Relaxed crystal structures

Tl3PmCl6 (P21/c), relaxed in r2SCAN+rVV10:
{"group": "P2_1/c", "cell": {"a": 7.191, "b": 8.306, "c": 12.14, "beta": 120.27}, "sites": [["Tl", "2a", 0, 0, 0], ["Tl", "4e", 0.1984, 0.09, 0.7431], ["Pm", "2d", 0.5, 0, 0.5], ["Cl", "4e", 0.1363, 0.1583, 0.4535], ["Cl", "4e", 0.2739, 0.7205, 0.4208], ["Cl", "4e", 0.4167, 0.0678, 0.2605]]}

Pm2Sn2O7 (Fd-3m), relaxed in r2SCAN+rVV10:
{"group": "Fd-3m", "origin": 2, "cell": {"a": 10.541}, "sites": [["Pm", "16d", 0.5, 0.5, 0.5], ["Sn", "16c", 0, 0, 0], ["O", "48f", 0.3338, 0.125, 0.125], ["O", "8b", 0.375, 0.375, 0.375]]}

PmCd2F7 (P63/mmc), relaxed in r2SCAN+rVV10:
{"group": "P6_3/mmc", "cell": {"a": 3.926, "c": 19.274}, "sites": [["Pm", "2b", 0, 0, 0.25], ["Cd", "4f", "1/3", "2/3", 0.0766], ["F", "2d", "1/3", "2/3", 0.75], ["F", "4f", "1/3", "2/3", 0.1892], ["F", "4e", 0, 0, 0.1211], ["F", "4f", "1/3", "2/3", 0.9597]]}

PmCd2F7 (P-1), relaxed in r2SCAN+rVV10:
{"group": "P-1", "cell": {"a": 6.794, "b": 6.794, "c": 19.225, "alpha": 86.62, "beta": 96.77, "gamma": 120}, "sites": [["Pm", "2i", 0.6964, 0.0107, 0.0955], ["Pm", "2i", 0.0212, 0.6539, 0.0955], ["Pm", "2i", 0.378, 0.3354, 0.0955], ["Cd", "2i", 0.4245, 0.0027, 0.2668], ["Cd", "2i", 0.0863, 0.3329, 0.2668], ["Cd", "2i", 0.7561, 0.6645, 0.2668], ["Cd", "2i", 0.1405, 0.0003, 0.4215], ["Cd", "2i", 0.4743, 0.6667, 0.4218], ["Cd", "2i", 0.8073, 0.3328, 0.4233], ["F", "2i", 0.0244, 0, 0.0733], ["F", "2i", 0.3618, 0.6667, 0.0854], ["F", "2i", 0.7119, 0.3333, 0.1356], ["F", "2i", 0.4152, 0.0946, 0.026], ["F", "2i", 0.9141, 0.312, 0.026], ["F", "2i", 0.6967, 0.5934, 0.026], ["F", "2i", 0.3491, 0.9771, 0.1509], ["F", "2i", 0.0732, 0.3216, 0.1509], ["F", "2i", 0.7285, 0.7013, 0.1509], ["F", "2i", 0.736, 0.0067, 0.225], ["F", "2i", 0.0682, 0.6542, 0.2248], ["F", "2i", 0.4207, 0.339, 0.2249], ["F", "2i", 0.1006, -0.0002, 0.3015], ["F", "2i", 0.4341, 0.6666, 0.3033], ["F", "2i", 0.7691, 0.3337, 0.3066], ["F", "2i", 0.4583, -0.0018, 0.385], ["F", "2i", 0.1305, 0.3308, 0.385], ["F", "2i", 0.7962, 0.6712, 0.385], ["F", "2i", 0.8191, 0.0013, 0.4601], ["F", "2i", 0.1515, 0.6644, 0.4585], ["F", "2i", 0.4888, 0.3342, 0.4597]]}

Pm2Cd3F12 (P-3), relaxed in r2SCAN+rVV10:
{"group": "P-3", "cell": {"a": 6.818, "c": 16.068}, "sites": [["Pm", "6g", 0.6645, 0.0107, 0.1133], ["Cd", "6g", 0.3357, 0.0034, 0.3161], ["Cd", "1b", 0, 0, 0.5], ["Cd", "2d", "1/3", "2/3", 0.4981], ["F", "2c", 0, 0, 0.0873], ["F", "2d", "1/3", "2/3", 0.1019], ["F", "2d", "1/3", "2/3", 0.8396], ["F", "6g", 0.4068, 0.0952, 0.0306], ["F", "6g", 0.299, 0.977, 0.1788], ["F", "6g", 0.6618, 0.0076, 0.2666], ["F", "2c", 0, 0, 0.3577], ["F", "2d", "1/3", "2/3", 0.3578], ["F", "2d", "1/3", "2/3", 0.6365], ["F", "6g", 0.3298, 0.9961, 0.4562]]}

PmCdF5 (P-1), relaxed in r2SCAN+rVV10:
{"group": "P-1", "cell": {"a": 6.848, "b": 6.846, "c": 13.257, "alpha": 94.88, "beta": 80.1, "gamma": 119.97}, "sites": [["Pm", "2i", 0.6181, 0.0112, 0.139], ["Pm", "2i", 0.9428, 0.6539, 0.139], ["Pm", "2i", 0.2995, 0.3352, 0.1391], ["Cd", "2i", 0.2067, 0.0032, 0.3886], ["Cd", "2i", 0.8679, 0.333, 0.388], ["Cd", "2i", 0.5387, 0.6647, 0.386], ["F", "2i", 0.9642, 0.0002, 0.1071], ["F", "2i", 0.2908, 0.667, 0.1273], ["F", "2i", 0.6008, 0.3332, 0.1966], ["F", "2i", 0.3951, 0.0963, 0.0372], ["F", "2i", 0.8906, 0.3113, 0.0371], ["F", "2i", 0.6769, 0.5912, 0.0366], ["F", "2i", 0.2249, 0.9783, 0.2198], ["F", "2i", 0.9484, 0.3202, 0.2192], ["F", "2i", 0.6067, 0.7011, 0.2179], ["F", "2i", 0.5519, 0.0049, 0.327], ["F", "2i", 0.8822, 0.6526, 0.3269], ["F", "2i", 0.238, 0.3418, 0.327], ["F", "2i", 0.8585, 0.0021, 0.437], ["F", "2i", 0.1841, 0.6687, 0.44], ["F", "2i", 0.5166, 0.3291, 0.4446]]}

PmCd2F7 (I4/m), relaxed in r2SCAN+rVV10:
{"group": "I4/m", "cell": {"a": 8.622, "c": 16.903}, "sites": [["Pm", "8h", 0.3061, 0.894, 0], ["Pm", "2b", 0, 0, 0.5], ["Cd", "4e", 0, 0, 0.1854], ["Cd", "16i", 0.3839, 0.1924, 0.1708], ["F", "2a", 0, 0, 0], ["F", "8h", 0.3237, 0.1578, 0], ["F", "16i", 0.1921, 0.8679, 0.1231], ["F", "8g", 0, 0.5, 0.092], ["F", "16i", 0.4325, 0.7068, 0.0807], ["F", "16i", 0.2067, 0.0927, 0.2631], ["F", "4d", 0, 0.5, 0.25]]}

SrPmCdF7 (P-1), relaxed in r2SCAN+rVV10:
{"group": "P-1", "cell": {"a": 6.899, "b": 6.899, "c": 19.849, "alpha": 86.68, "beta": 96.65, "gamma": 120}, "sites": [["Pm", "2i", 0.6957, 0.0115, 0.0917], ["Pm", "2i", 0.0191, 0.6537, 0.0917], ["Pm", "2i", 0.3768, 0.3348, 0.0917], ["Sr", "2i", 0.4221, 0.0014, 0.2655], ["Sr", "2i", 0.0872, 0.3322, 0.2655], ["Sr", "2i", 0.7563, 0.6664, 0.2655], ["Cd", "2i", 0.142, 0.0002, 0.4259], ["Cd", "2i", 0.4756, 0.6666, 0.4259], ["Cd", "2i", 0.8086, 0.333, 0.4266], ["F", "2i", 0.0232, 0, 0.0695], ["F", "2i", 0.3627, 0.6667, 0.0882], ["F", "2i", 0.7108, 0.3333, 0.1323], ["F", "2i", 0.4223, 0.1057, 0.0227], ["F", "2i", 0.9019, 0.309, 0.0227], ["F", "2i", 0.6985, 0.5852, 0.0227], ["F", "2i", 0.3446, 0.9807, 0.1428], ["F", "2i", 0.0669, 0.3163, 0.1428], ["F", "2i", 0.7313, 0.703, 0.1428], ["F", "2i", 0.7338, 0.0012, 0.2179], ["F", "2i", 0.0714, 0.66, 0.2179], ["F", "2i", 0.4126, 0.3388, 0.2179], ["F", "2i", 0.1031, -0.0002, 0.3091], ["F", "2i", 0.4364, 0.6666, 0.3098], ["F", "2i", 0.7706, 0.3336, 0.3113], ["F", "2i", 0.4619, -0.0009, 0.3913], ["F", "2i", 0.1317, 0.3314, 0.3913], ["F", "2i", 0.7977, 0.6695, 0.3913], ["F", "2i", 0.8195, 0.0011, 0.4607], ["F", "2i", 0.1521, 0.6648, 0.4597], ["F", "2i", 0.4887, 0.334, 0.4605]]}
